Relaxed structures from a DFT study of Ga on Te's site in free-standing monolayer GaTe

They can include metastable forms and reference structures, such as a clean host or a free molecule. Learned potentials proposed many of the starting structures, and made any amorphous part.

A slab (Ga73Te71, charge +2, net moment 1 μB), relaxed in r2SCAN+rVV10:
144
Lattice="24.3866 0 0 -12.1933 21.1194 0 0 0 21" pbc="T T F"
Te 4.162 2.314 7.94
Te 2.043 5.965 7.946
Te -10.086 19.87 7.938
Te 10.075 19.879 7.945
Te 8.173 2.342 8.042
Te 6.114 5.875 8.05
Te 4.077 9.419 8.048
Te -8.108 16.383 8.044
Te 8.104 16.392 8.05
Te -6.071 19.927 8.032
Te 12.212 2.343 8.079
Te 16.259 2.339 8.084
Te 20.297 2.314 8.114
Te -2.021 5.896 8.115
Te 10.177 5.864 8.063
Te 14.232 5.86 8.088
Te 18.289 5.862 8.106
Te -4.061 9.382 8.084
Te -0.005 9.411 8.066
Te 8.138 9.388 8.058
Te 12.201 9.377 8.074
Te 16.262 9.377 8.088
Te -6.088 12.885 8.079
Te -2.034 12.905 8.077
Te 2.028 12.914 8.067
Te 6.093 12.904 8.059
Te 10.16 12.891 8.059
Te 14.231 12.887 8.065
Te -4.057 16.414 8.062
Te -0.002 16.423 8.07
Te 4.053 16.419 8.068
Te 12.191 16.4 8.051
Te -2.021 19.938 8.061
Te 2.028 19.941 8.077
Te 6.068 19.93 8.067
Te 0.085 2.29 8.32
Ga 22.315 3.536 9.237
Ga 2.307 3.674 9.187
Ga 12.193 20.793 9.186
Ga 6.151 3.518 9.284
Ga 10.184 3.525 9.333
Ga 8.153 7.049 9.319
Ga 12.196 7.039 9.344
Ga 0.047 7.087 9.323
Ga 4.091 7.079 9.286
Ga -2.038 10.575 9.349
Ga 2.044 10.578 9.328
Ga 6.117 10.568 9.326
Ga 10.169 10.551 9.332
Ga 14.223 10.551 9.344
Ga 12.194 14.048 9.321
Ga 16.261 14.05 9.334
Ga -4.066 14.077 9.341
Ga -0.002 14.082 9.339
Ga 4.066 14.074 9.333
Ga 8.128 14.051 9.327
Ga 14.25 17.547 9.285
Ga -6.09 17.58 9.313
Ga -2.031 17.594 9.333
Ga 2.025 17.592 9.34
Ga 6.084 17.573 9.329
Ga 10.136 17.55 9.288
Ga 8.107 21.047 9.322
Ga -8.104 21.1 9.256
Ga -4.047 21.116 9.312
Ga -0.002 21.115 9.34
Ga 4.044 21.11 9.349
Ga 14.225 3.521 9.354
Ga 18.251 3.525 9.362
Ga 16.242 7.044 9.36
Ga 20.294 7.064 9.361
Ga 18.285 10.553 9.354
Ga 0.034 2.322 11.187
Ga 2.184 3.687 11.63
Ga 12.123 20.896 11.627
Ga 4.049 0.004 11.682
Ga 8.124 0.001 11.738
Ga 6.102 3.526 11.717
Ga 22.149 3.636 11.723
Ga 8.149 7.049 11.746
Ga 0.033 7.078 11.745
Ga 4.088 7.07 11.722
Ga 12.192 14.052 11.748
Ga -6.105 17.597 11.739
Ga 10.143 17.558 11.723
Ga 14.22 17.586 11.717
Ga 8.111 21.067 11.745
Ga 10.159 3.527 11.76
Ga 14.213 3.523 11.782
Ga 18.231 3.538 11.791
Ga 12.189 7.041 11.772
Ga 16.231 7.051 11.789
Ga 20.272 7.076 11.79
Ga -2.038 10.576 11.775
Ga 2.041 10.574 11.755
Ga 6.113 10.565 11.753
Ga 10.165 10.553 11.76
Ga 14.218 10.557 11.772
Ga 18.277 10.563 11.783
Ga -4.071 14.086 11.768
Ga -0.003 14.084 11.766
Ga 4.065 14.075 11.76
Ga 8.129 14.057 11.754
Ga 16.247 14.071 11.761
Ga -2.039 17.599 11.76
Ga 2.023 17.594 11.766
Ga 6.086 17.579 11.756
Ga -0.012 21.115 11.767
Ga 4.044 21.11 11.775
Te 4.004 2.347 12.961
Te 8.104 2.345 13.006
Te 12.18 2.341 13.035
Te 20.345 2.311 13.015
Te -1.995 5.862 13.015
Te 2.038 5.878 13.022
Te 6.088 5.861 12.979
Te 10.154 5.864 13.03
Te 0.004 9.393 13.026
Te 4.069 9.388 13.011
Te 8.129 9.382 13.024
Te 12.19 9.383 13.036
Te -6.102 12.914 13.036
Te -2.037 12.915 13.036
Te 2.031 12.907 13.027
Te 6.095 12.902 13.027
Te 10.161 12.902 13.024
Te 14.22 12.907 13.032
Te -8.144 16.441 13.007
Te -4.081 16.438 13.021
Te -0.01 16.428 13.031
Te 4.06 16.421 13.027
Te 8.126 16.415 13.013
Te 12.19 16.43 12.98
Te -2.054 19.948 13.021
Te 2.019 19.939 13.036
Te 6.091 19.934 13.026
Te 10.152 19.93 13.021
Te -10.195 19.991 12.961
Te -6.136 19.965 12.976
Te 16.248 2.331 13.062
Te 14.216 5.862 13.05
Te 18.286 5.865 13.058
Te -4.059 9.396 13.061
Te 16.253 9.39 13.05

A slab (Ga73Te71, net moment 1 μB), relaxed in r2SCAN+rVV10:
144
Lattice="24.3866 0 0 -12.1933 21.1194 0 0 0 21" pbc="T T F"
Te 2.022 5.88 8.042
Te -4.058 9.381 8.046
Te 4.06 9.385 8.04
Te 8.126 9.373 8.037
Te 12.195 9.37 8.037
Te 16.264 9.372 8.042
Te -6.087 12.894 8.028
Te -2.031 12.911 8.04
Te 2.03 12.912 8.038
Te 6.088 12.896 8.023
Te 10.159 12.888 8.019
Te 14.23 12.887 8.021
Te -8.118 16.404 8.019
Te -4.062 16.43 8.037
Te -0.001 16.433 8.041
Te 4.061 16.43 8.035
Te 8.118 16.405 8.017
Te 12.194 16.409 8.014
Te -10.139 19.911 7.974
Te 6.099 19.95 8.046
Te 10.139 19.911 7.972
Te -6.101 19.951 8.045
Te -2.034 19.952 8.049
Te 2.033 19.952 8.049
Te 0.009 2.29 8.102
Te 4.064 2.342 8.053
Te 8.125 2.349 8.058
Te 12.195 2.346 8.062
Te 16.266 2.348 8.062
Te 20.329 2.34 8.064
Te -2.017 5.873 8.059
Te 6.088 5.859 8.06
Te 10.16 5.857 8.053
Te 14.231 5.857 8.056
Te 18.302 5.857 8.066
Te 0 9.394 8.054
Ga 8.124 -0.001 9.309
Ga -2.021 3.518 9.311
Ga 2.042 3.532 9.313
Ga 6.087 3.511 9.32
Ga 10.159 3.516 9.319
Ga 14.23 3.515 9.321
Ga 18.302 3.51 9.326
Ga -4.053 7.041 9.314
Ga 4.055 7.043 9.306
Ga 8.126 7.034 9.307
Ga 12.195 7.031 9.308
Ga 16.263 7.032 9.312
Ga 0.006 7.053 9.32
Ga 10.162 10.549 9.289
Ga 14.227 10.548 9.291
Ga -6.094 10.555 9.297
Ga -2.035 10.57 9.305
Ga 2.036 10.57 9.302
Ga 6.096 10.557 9.292
Ga -4.067 14.083 9.294
Ga 0 14.087 9.299
Ga 4.068 14.082 9.292
Ga 8.126 14.063 9.277
Ga 12.194 14.064 9.272
Ga 16.262 14.063 9.28
Ga -10.153 17.585 9.266
Ga -6.103 17.595 9.29
Ga -2.034 17.603 9.302
Ga 2.033 17.602 9.301
Ga 6.102 17.594 9.288
Ga 10.153 17.585 9.264
Ga 12.193 20.975 9.313
Ga -8.157 21.101 9.292
Ga 0 21.117 9.314
Ga 4.069 21.117 9.311
Ga 8.157 21.094 9.294
Ga 4.019 -0.001 11.721
Ga 8.118 0.001 11.735
Ga 12.191 -0.002 11.741
Ga 16.264 -0.001 11.736
Ga 6.074 3.518 11.747
Ga 10.154 3.517 11.745
Ga 14.232 3.517 11.747
Ga 8.129 7.036 11.733
Ga 12.194 7.033 11.735
Ga 16.259 7.036 11.738
Ga -4.071 7.07 11.741
Ga 0.004 7.074 11.748
Ga 4.073 7.073 11.733
Ga -6.101 10.566 11.723
Ga -2.038 10.582 11.731
Ga 2.039 10.581 11.728
Ga 6.103 10.568 11.717
Ga 10.162 10.55 11.715
Ga 14.226 10.551 11.718
Ga -4.071 14.09 11.721
Ga 0 14.093 11.725
Ga 4.071 14.088 11.718
Ga 8.127 14.063 11.703
Ga 12.194 14.063 11.697
Ga 16.259 14.066 11.705
Ga -6.109 17.602 11.716
Ga -2.036 17.606 11.728
Ga 2.034 17.605 11.727
Ga 6.107 17.598 11.715
Ga 10.151 17.575 11.692
Ga 14.232 17.58 11.694
Ga 8.167 21.11 11.723
Ga 18.309 3.516 11.753
Ga -2.036 3.624 11.764
Ga 2.026 3.636 11.764
Ga 12.18 21.04 11.754
Ga 0.011 2.282 12.19
Te 12.192 16.409 12.945
Te 4.014 2.349 12.991
Te 8.114 2.345 13.003
Te 12.192 2.344 13.003
Te 16.27 2.342 13.007
Te 20.369 2.341 12.996
Te -2.035 5.926 13.027
Te 2.044 5.935 13.028
Te 6.088 5.871 12.993
Te 10.159 5.866 12.999
Te 14.228 5.865 13.001
Te 18.3 5.869 13
Te -4.07 9.412 12.996
Te 0.001 9.423 12.993
Te 4.074 9.414 12.99
Te 8.129 9.387 12.982
Te 12.194 9.383 12.982
Te 16.259 9.387 12.986
Te -6.099 12.909 12.98
Te -2.036 12.927 12.986
Te 2.036 12.926 12.984
Te 6.099 12.908 12.977
Te 10.162 12.898 12.965
Te 14.225 12.899 12.967
Te -8.131 16.405 12.964
Te -4.074 16.436 12.98
Te -0.001 16.436 12.987
Te 4.072 16.433 12.979
Te 8.129 16.401 12.962
Te -10.159 19.892 12.991
Te -2.041 19.948 12.994
Te 2.036 19.946 12.995
Te 6.116 19.948 12.974
Te 10.149 19.882 12.995
Te -6.123 19.954 12.972

A slab (Ga73Te71, charge +1), relaxed in r2SCAN+rVV10:
144
Lattice="24.3866 0 0 -12.1933 21.1194 0 0 0 21" pbc="T T F"
Te -10.099 19.858 7.923
Te 10.099 19.859 7.921
Te 12.194 16.379 8.036
Te 0.01 2.233 8.076
Te 4.06 2.336 8.133
Te 8.122 2.346 8.123
Te 12.195 2.346 8.133
Te 16.269 2.345 8.125
Te 20.334 2.335 8.146
Te 2.011 5.869 8.136
Te 6.09 5.855 8.128
Te 10.159 5.851 8.122
Te 14.23 5.851 8.124
Te 18.299 5.854 8.134
Te -4.051 9.376 8.105
Te 0 9.408 8.104
Te 4.052 9.379 8.101
Te 8.122 9.364 8.102
Te 12.194 9.358 8.1
Te 16.266 9.363 8.105
Te -6.081 12.879 8.084
Te -2.031 12.912 8.101
Te 2.03 12.913 8.099
Te 6.081 12.881 8.081
Te 10.154 12.869 8.067
Te 14.234 12.869 8.069
Te -8.103 16.375 8.054
Te -4.057 16.424 8.088
Te 0 16.433 8.098
Te 4.056 16.424 8.087
Te 8.103 16.376 8.053
Te -6.085 19.94 8.077
Te 6.085 19.94 8.079
Te -2.031 19.951 8.107
Te 2.031 19.952 8.107
Te -2.008 5.865 8.153
Ga 12.194 20.857 9.207
Ga -1.971 3.472 9.307
Ga 1.993 3.486 9.312
Ga 8.124 14.043 9.331
Ga 12.193 14.041 9.316
Ga 16.263 14.043 9.332
Ga -6.101 17.584 9.332
Ga 6.101 17.583 9.332
Ga 10.148 17.555 9.273
Ga 14.239 17.554 9.275
Ga -8.159 21.056 9.304
Ga 8.16 21.051 9.308
Ga 6.095 3.511 9.385
Ga 10.157 3.513 9.39
Ga 14.232 3.512 9.392
Ga 18.294 3.511 9.391
Ga -4.066 7.046 9.377
Ga 4.066 7.047 9.369
Ga 8.132 7.031 9.378
Ga 12.194 7.025 9.379
Ga 16.255 7.031 9.381
Ga 0.006 7.091 9.385
Ga 6.096 10.548 9.357
Ga 10.162 10.538 9.353
Ga 14.226 10.538 9.354
Ga 18.293 10.547 9.361
Ga -2.035 10.576 9.369
Ga 2.037 10.577 9.367
Ga -4.069 14.081 9.353
Ga 0 14.09 9.361
Ga 4.07 14.081 9.352
Ga -2.034 17.6 9.361
Ga 2.033 17.6 9.361
Ga -4.068 21.11 9.368
Ga 0 21.113 9.38
Ga 4.067 21.109 9.37
Ga 12.185 20.952 11.623
Ga 12.193 14.046 11.741
Ga 10.158 17.561 11.705
Ga 14.226 17.565 11.706
Ga -8.186 21.094 11.731
Ga 8.184 21.089 11.734
Ga 6.067 3.529 11.814
Ga 10.147 3.517 11.818
Ga 14.238 3.517 11.82
Ga 18.314 3.529 11.82
Ga -2.04 3.71 11.769
Ga 2.027 3.714 11.773
Ga 8.138 7.039 11.805
Ga 12.193 7.03 11.805
Ga 16.248 7.04 11.809
Ga -4.101 7.101 11.803
Ga 0.005 7.135 11.806
Ga 4.1 7.101 11.796
Ga 10.164 10.546 11.78
Ga 14.223 10.546 11.781
Ga -2.041 10.599 11.796
Ga 2.042 10.599 11.794
Ga 6.109 10.572 11.784
Ga 18.278 10.571 11.788
Ga -4.078 14.097 11.78
Ga 0 14.102 11.787
Ga 4.077 14.096 11.778
Ga 8.133 14.058 11.756
Ga 16.253 14.059 11.758
Ga -6.116 17.601 11.759
Ga -2.038 17.607 11.787
Ga 2.037 17.607 11.787
Ga 6.114 17.599 11.759
Ga -4.081 21.117 11.793
Ga -0.001 21.114 11.806
Ga 4.079 21.115 11.795
Ga 0.006 2.213 12
Te 3.932 2.336 13.005
Te 20.454 2.333 13.007
Te -6.103 12.914 13.043
Te 2.04 12.94 13.049
Te 6.103 12.913 13.041
Te 10.164 12.896 13.025
Te 14.222 12.897 13.026
Te -8.144 16.412 13.003
Te -4.084 16.445 13.037
Te 4.083 16.444 13.037
Te 8.142 16.409 13.002
Te 12.192 16.405 12.969
Te -10.192 19.897 12.986
Te 10.187 19.89 12.99
Te -6.146 19.958 13.018
Te 6.143 19.956 13.02
Te 8.09 2.337 13.075
Te 12.192 2.339 13.072
Te 16.294 2.335 13.079
Te -2.025 5.945 13.072
Te 6.081 5.87 13.067
Te 10.158 5.861 13.076
Te 14.228 5.861 13.078
Te 18.305 5.869 13.073
Te 2.032 5.951 13.076
Te -4.069 9.424 13.071
Te 4.071 9.424 13.065
Te 8.128 9.387 13.054
Te 12.193 9.38 13.053
Te 16.259 9.387 13.057
Te 0.001 9.453 13.076
Te -2.04 12.94 13.05
Te -0.001 16.443 13.051
Te -2.047 19.949 13.059
Te 2.045 19.948 13.059

A slab (Ga73Te71, charge +1, net moment 2 μB), relaxed in r2SCAN+rVV10:
144
Lattice="24.3866 0 0 -12.1933 21.1194 0 0 0 21" pbc="T T F"
Te 0.001 2.347 8.026
Te 4.097 2.332 8.008
Te 8.14 2.346 8.033
Te 12.194 2.347 8.038
Te 16.247 2.346 8.032
Te 20.291 2.333 8.009
Te -2.036 5.902 8.009
Te 2.036 5.902 8.008
Te 6.103 5.871 8.039
Te 10.164 5.868 8.037
Te 14.223 5.868 8.036
Te 18.284 5.871 8.038
Te -4.068 9.397 8.032
Te 0 9.403 8.029
Te 4.069 9.397 8.033
Te 8.131 9.389 8.037
Te 12.193 9.387 8.038
Te 16.256 9.389 8.037
Te -6.096 12.907 8.039
Te -2.032 12.911 8.038
Te 2.033 12.911 8.038
Te 6.097 12.907 8.039
Te 10.161 12.904 8.037
Te 14.226 12.904 8.037
Te -8.122 16.418 8.033
Te -4.061 16.425 8.038
Te 0 16.427 8.038
Te 4.062 16.425 8.038
Te 8.123 16.418 8.033
Te 12.194 16.42 8.039
Te -10.133 19.926 8.012
Te -6.083 19.939 8.03
Te -2.028 19.945 8.038
Te 2.029 19.945 8.038
Te 6.083 19.939 8.029
Te 10.134 19.927 8.011
Ga 2.075 3.545 9.21
Ga 22.314 3.544 9.21
Ga 12.194 21.073 9.215
Ga 8.138 0 9.297
Ga 12.194 0.001 9.301
Ga 16.249 0 9.296
Ga 6.116 3.522 9.287
Ga 10.168 3.524 9.3
Ga 14.22 3.524 9.299
Ga 18.271 3.523 9.287
Ga 8.14 7.046 9.298
Ga 12.193 7.043 9.3
Ga 16.247 7.047 9.298
Ga -4.076 7.056 9.287
Ga 0.001 7.063 9.278
Ga 4.076 7.056 9.287
Ga -2.036 10.569 9.297
Ga 2.037 10.569 9.297
Ga 6.104 10.564 9.3
Ga 10.164 10.559 9.301
Ga 14.223 10.559 9.301
Ga 18.284 10.564 9.299
Ga -4.065 14.08 9.302
Ga 0 14.083 9.301
Ga 4.065 14.08 9.301
Ga 8.13 14.073 9.3
Ga 12.193 14.068 9.299
Ga 16.258 14.073 9.3
Ga -10.153 17.582 9.289
Ga -6.091 17.592 9.297
Ga -2.03 17.599 9.301
Ga 2.03 17.599 9.301
Ga 6.092 17.592 9.297
Ga 10.154 17.582 9.289
Ga -8.109 21.109 9.279
Ga 8.11 21.109 9.278
Ga 8.135 0 11.723
Ga 12.194 0.001 11.727
Ga 16.252 0 11.723
Ga 6.125 3.529 11.716
Ga 10.168 3.526 11.726
Ga 14.219 3.526 11.726
Ga 18.261 3.53 11.716
Ga 2.162 3.595 11.66
Ga 22.225 3.595 11.661
Ga 8.142 7.048 11.725
Ga 12.193 7.043 11.727
Ga 16.244 7.048 11.724
Ga 0.001 7.05 11.702
Ga 4.086 7.06 11.716
Ga 20.3 7.061 11.716
Ga -2.035 10.565 11.723
Ga 2.035 10.565 11.723
Ga 6.105 10.563 11.726
Ga 10.164 10.559 11.728
Ga 14.223 10.559 11.728
Ga 18.282 10.563 11.726
Ga -4.064 14.08 11.728
Ga 0 14.082 11.727
Ga 4.065 14.08 11.728
Ga 8.13 14.072 11.727
Ga 12.193 14.064 11.726
Ga 16.257 14.072 11.727
Ga -6.094 17.595 11.724
Ga -2.03 17.599 11.727
Ga 2.031 17.599 11.727
Ga 6.094 17.595 11.724
Ga 10.155 17.571 11.718
Ga 14.233 17.57 11.718
Ga 12.194 20.97 11.666
Ga -8.119 21.116 11.703
Ga 8.12 21.116 11.703
Ga 0 2.348 11.938
Te 4.062 2.345 12.97
Te 8.133 2.345 12.99
Te 12.194 2.346 12.991
Te 16.254 2.345 12.99
Te 20.324 2.345 12.969
Te -2.028 5.866 12.968
Te 2.029 5.866 12.969
Te 6.098 5.868 12.978
Te 10.163 5.868 12.991
Te 14.224 5.868 12.991
Te 18.289 5.868 12.978
Te -4.065 9.391 12.99
Te 0 9.38 12.979
Te 4.065 9.391 12.99
Te 8.13 9.388 12.992
Te 12.194 9.387 12.991
Te 16.257 9.388 12.991
Te -6.096 12.907 12.991
Te -2.031 12.906 12.989
Te 2.032 12.906 12.989
Te 6.096 12.907 12.991
Te 10.161 12.905 12.992
Te 14.226 12.905 12.992
Te -8.125 16.424 12.991
Te -4.064 16.428 12.989
Te 0 16.427 12.991
Te 4.065 16.428 12.989
Te 8.125 16.424 12.991
Te 12.194 16.425 12.98
Te -10.158 19.949 12.97
Te -6.102 19.95 12.98
Te -2.033 19.946 12.989
Te 2.034 19.946 12.988
Te 6.102 19.95 12.98
Te 10.159 19.95 12.97

A slab (Ga73Te71, charge +2, net moment 1 μB), relaxed in HSE06:
144
Lattice="24.5458 0 0 -12.2729 21.2573 0 0 0 21" pbc="T T F"
Te 4.198 2.331 7.929
Te 2.061 6.015 7.94
Te -10.146 19.997 7.924
Te 10.138 20.006 7.935
Te 8.228 2.362 8.041
Te 6.157 5.918 8.046
Te 4.106 9.483 8.047
Te -8.158 16.492 8.038
Te 8.157 16.501 8.044
Te 12.272 16.508 8.042
Te -6.108 20.06 8.029
Te 20.436 2.337 8.117
Te 12.293 2.362 8.077
Te 16.369 2.359 8.084
Te -2.033 5.934 8.117
Te 10.245 5.906 8.062
Te 14.327 5.903 8.087
Te 18.41 5.904 8.103
Te -4.086 9.444 8.084
Te 12.282 9.441 8.071
Te 16.37 9.441 8.086
Te -0.003 9.474 8.067
Te 8.192 9.452 8.055
Te -6.126 12.972 8.076
Te -2.046 12.992 8.076
Te 2.043 13 8.066
Te 6.134 12.991 8.056
Te 10.228 12.977 8.054
Te 14.326 12.973 8.06
Te -4.08 16.524 8.059
Te 0 16.533 8.07
Te 4.081 16.53 8.065
Te -2.032 20.072 8.06
Te 2.044 20.076 8.076
Te 6.112 20.066 8.066
Te 0.096 2.305 8.324
Ga 22.474 3.557 9.22
Ga 2.336 3.707 9.163
Ga 12.276 20.916 9.161
Ga -8.155 21.239 9.242
Ga 8.202 0 9.303
Ga 12.273 0 9.333
Ga 6.196 3.547 9.275
Ga 14.318 3.549 9.346
Ga 10.254 3.552 9.325
Ga 0.048 7.136 9.316
Ga 4.125 7.131 9.279
Ga 8.209 7.099 9.312
Ga 12.277 7.09 9.335
Ga -2.051 10.647 9.341
Ga 2.06 10.65 9.32
Ga 6.159 10.641 9.317
Ga 10.237 10.623 9.322
Ga 14.317 10.622 9.334
Ga 18.404 10.625 9.345
Ga 8.182 14.145 9.315
Ga 12.275 14.14 9.308
Ga 16.369 14.143 9.322
Ga -4.091 14.171 9.332
Ga 0 14.178 9.332
Ga 4.094 14.169 9.324
Ga -6.127 17.696 9.301
Ga -2.043 17.713 9.325
Ga 2.04 17.711 9.331
Ga 6.125 17.69 9.318
Ga 10.205 17.661 9.276
Ga 14.344 17.659 9.271
Ga 8.164 21.189 9.314
Ga 4.073 21.252 9.34
Ga 18.369 3.556 9.357
Ga 16.348 7.095 9.352
Ga 20.422 7.114 9.357
Ga 0.056 2.328 11.167
Ga 2.232 3.737 11.635
Ga 12.2 20.997 11.631
Ga 4.076 0.008 11.695
Ga 6.147 3.554 11.735
Ga 22.248 3.69 11.742
Ga 4.122 7.124 11.741
Ga 10.21 17.669 11.738
Ga 14.315 17.698 11.731
Ga 8.179 0.005 11.755
Ga 12.262 0 11.786
Ga 14.304 3.55 11.801
Ga 10.227 3.553 11.778
Ga 18.341 3.57 11.813
Ga 0.035 7.126 11.765
Ga 8.202 7.098 11.765
Ga 12.269 7.091 11.79
Ga 16.336 7.102 11.807
Ga 20.397 7.132 11.813
Ga -2.051 10.649 11.793
Ga 2.057 10.647 11.774
Ga 6.156 10.638 11.77
Ga 10.233 10.625 11.777
Ga 14.312 10.629 11.788
Ga 18.396 10.638 11.8
Ga 8.183 14.15 11.768
Ga 12.273 14.147 11.762
Ga -4.096 14.181 11.785
Ga -0.002 14.18 11.785
Ga 4.093 14.17 11.777
Ga 16.355 14.165 11.775
Ga -6.143 17.714 11.754
Ga -2.051 17.718 11.778
Ga 2.038 17.712 11.784
Ga 6.127 17.695 11.772
Ga 8.166 21.207 11.763
Ga 4.071 21.251 11.793
Te 20.463 2.329 13.037
Te 4.037 2.366 12.97
Te 8.16 2.364 13.016
Te 12.26 2.36 13.047
Te -2.014 5.916 13.038
Te 2.058 5.928 13.035
Te 6.131 5.903 12.994
Te 10.221 5.906 13.041
Te 8.184 9.447 13.033
Te 12.271 9.449 13.046
Te 0.006 9.457 13.036
Te 4.099 9.455 13.023
Te -6.141 13.003 13.046
Te -2.049 13.003 13.047
Te 2.046 12.995 13.038
Te 6.138 12.99 13.036
Te 10.229 12.989 13.032
Te 14.314 12.995 13.039
Te -8.195 16.55 13.013
Te -4.106 16.549 13.031
Te -0.008 16.538 13.042
Te 4.088 16.531 13.037
Te 8.18 16.523 13.02
Te 12.271 16.538 12.989
Te -10.258 20.117 12.968
Te -6.176 20.098 12.982
Te -2.067 20.081 13.032
Te 2.034 20.073 13.047
Te 6.133 20.067 13.034
Te 10.215 20.054 13.033
Te 16.35 2.35 13.073
Te 14.308 5.905 13.061
Te 18.4 5.91 13.076
Te -4.088 9.466 13.073
Te 16.359 9.456 13.06

A slab (Ga73Te71, charge +1), relaxed in HSE06:
144
Lattice="24.5458 0 0 -12.2729 21.2573 0 0 0 21" pbc="T T F"
Te 2.06 5.968 7.939
Te 10.178 20.028 7.944
Te 4.152 2.354 7.959
Te 8.21 2.364 8.029
Te 6.15 5.911 8.022
Te 10.244 5.902 8.04
Te 8.192 9.447 8.025
Te 12.286 9.436 8.045
Te -0.006 9.46 8.05
Te 4.099 9.473 8.02
Te 2.038 12.998 8.037
Te 6.131 12.992 8.018
Te 10.23 12.977 8.025
Te 14.326 12.971 8.04
Te -8.173 16.502 8.029
Te -4.094 16.528 8.041
Te -0.007 16.535 8.042
Te 4.08 16.533 8.038
Te 8.164 16.51 8.022
Te 12.271 16.513 8.025
Te -10.193 20.019 7.956
Te -6.135 20.072 8.024
Te -2.046 20.076 8.041
Te 0.119 2.286 8.119
Te 20.484 2.343 8.137
Te 12.295 2.362 8.057
Te 16.388 2.358 8.075
Te -2.018 5.884 8.138
Te 14.335 5.897 8.068
Te 18.425 5.891 8.101
Te -4.079 9.424 8.073
Te 16.376 9.431 8.068
Te -6.128 12.966 8.056
Te -2.051 12.988 8.052
Te 2.043 20.078 8.052
Te 6.122 20.071 8.051
Ga 4.081 -0.001 9.241
Ga -1.923 3.468 9.227
Ga 2.211 3.641 9.233
Ga 12.27 21.052 9.24
Ga 8.18 0.003 9.284
Ga 6.162 3.543 9.266
Ga 10.243 3.545 9.298
Ga 14.33 3.539 9.323
Ga 18.41 3.537 9.348
Ga -4.09 7.085 9.346
Ga 0.065 7.109 9.293
Ga 4.103 7.109 9.252
Ga 8.196 7.09 9.282
Ga 12.279 7.083 9.307
Ga 16.362 7.082 9.334
Ga -2.045 10.639 9.316
Ga 2.056 10.641 9.288
Ga 6.152 10.638 9.276
Ga 10.235 10.621 9.288
Ga 14.321 10.619 9.307
Ga 18.415 10.615 9.323
Ga -4.095 14.173 9.305
Ga -0.004 14.176 9.299
Ga 4.092 14.169 9.288
Ga 8.18 14.15 9.278
Ga 12.273 14.15 9.283
Ga 16.367 14.15 9.298
Ga -6.142 17.709 9.284
Ga -2.052 17.715 9.296
Ga 2.038 17.711 9.299
Ga 6.13 17.695 9.29
Ga 10.212 17.688 9.257
Ga 14.328 17.686 9.267
Ga 4.081 21.247 9.318
Ga 8.193 21.186 9.296
Ga -0.006 21.255 9.305
Ga 4.04 0.022 11.696
Ga 8.158 0.01 11.736
Ga 6.123 3.553 11.721
Ga 22.249 3.69 11.683
Ga 2.121 3.769 11.684
Ga 0.049 7.129 11.745
Ga 4.122 7.14 11.71
Ga 8.191 7.092 11.734
Ga 2.057 10.648 11.742
Ga 6.155 10.645 11.728
Ga 10.232 10.623 11.741
Ga 8.176 14.145 11.729
Ga 4.091 14.17 11.741
Ga 12.27 14.153 11.735
Ga -6.159 17.726 11.736
Ga -2.061 17.721 11.749
Ga 6.125 17.692 11.743
Ga 10.195 17.659 11.715
Ga 14.302 17.715 11.723
Ga 12.122 21.079 11.69
Ga 8.171 21.191 11.748
Ga 12.253 -0.002 11.758
Ga 10.22 3.547 11.751
Ga 14.31 3.543 11.777
Ga 18.358 3.557 11.802
Ga 12.27 7.086 11.76
Ga 16.346 7.093 11.788
Ga 20.413 7.122 11.8
Ga 14.314 10.626 11.76
Ga 18.402 10.633 11.776
Ga -2.049 10.652 11.768
Ga -4.102 14.186 11.758
Ga -0.006 14.182 11.752
Ga 16.355 14.17 11.751
Ga 2.032 17.711 11.752
Ga 4.069 21.245 11.769
Ga 0.208 2.24 11.992
Te 20.484 2.32 13.025
Te 4.033 2.385 12.96
Te 8.157 2.369 12.994
Te 12.26 2.358 13.017
Te -1.999 5.905 13.021
Te 6.13 5.914 12.972
Te 10.221 5.905 13.006
Te 14.31 5.901 13.034
Te 2.092 6.002 13.036
Te 8.183 9.448 12.992
Te 12.271 9.446 13.011
Te 0.005 9.47 13.01
Te 4.112 9.477 12.985
Te 16.361 9.452 13.033
Te -6.142 13 13.017
Te -2.053 13.01 13.016
Te 2.042 13 13.001
Te 6.135 12.99 12.997
Te 10.225 12.984 12.993
Te 14.313 12.99 13.007
Te -8.201 16.545 12.993
Te -0.015 16.541 13.007
Te 4.08 16.529 13.002
Te 8.166 16.498 12.988
Te 12.261 16.526 12.972
Te -4.114 16.553 13.002
Te 10.17 19.985 13.037
Te -10.276 20.102 12.966
Te -6.191 20.105 12.968
Te -2.076 20.083 13.002
Te 2.025 20.07 13.016
Te 6.12 20.059 13.012
Te 16.353 2.342 13.052
Te 18.407 5.904 13.061
Te -4.083 9.465 13.052
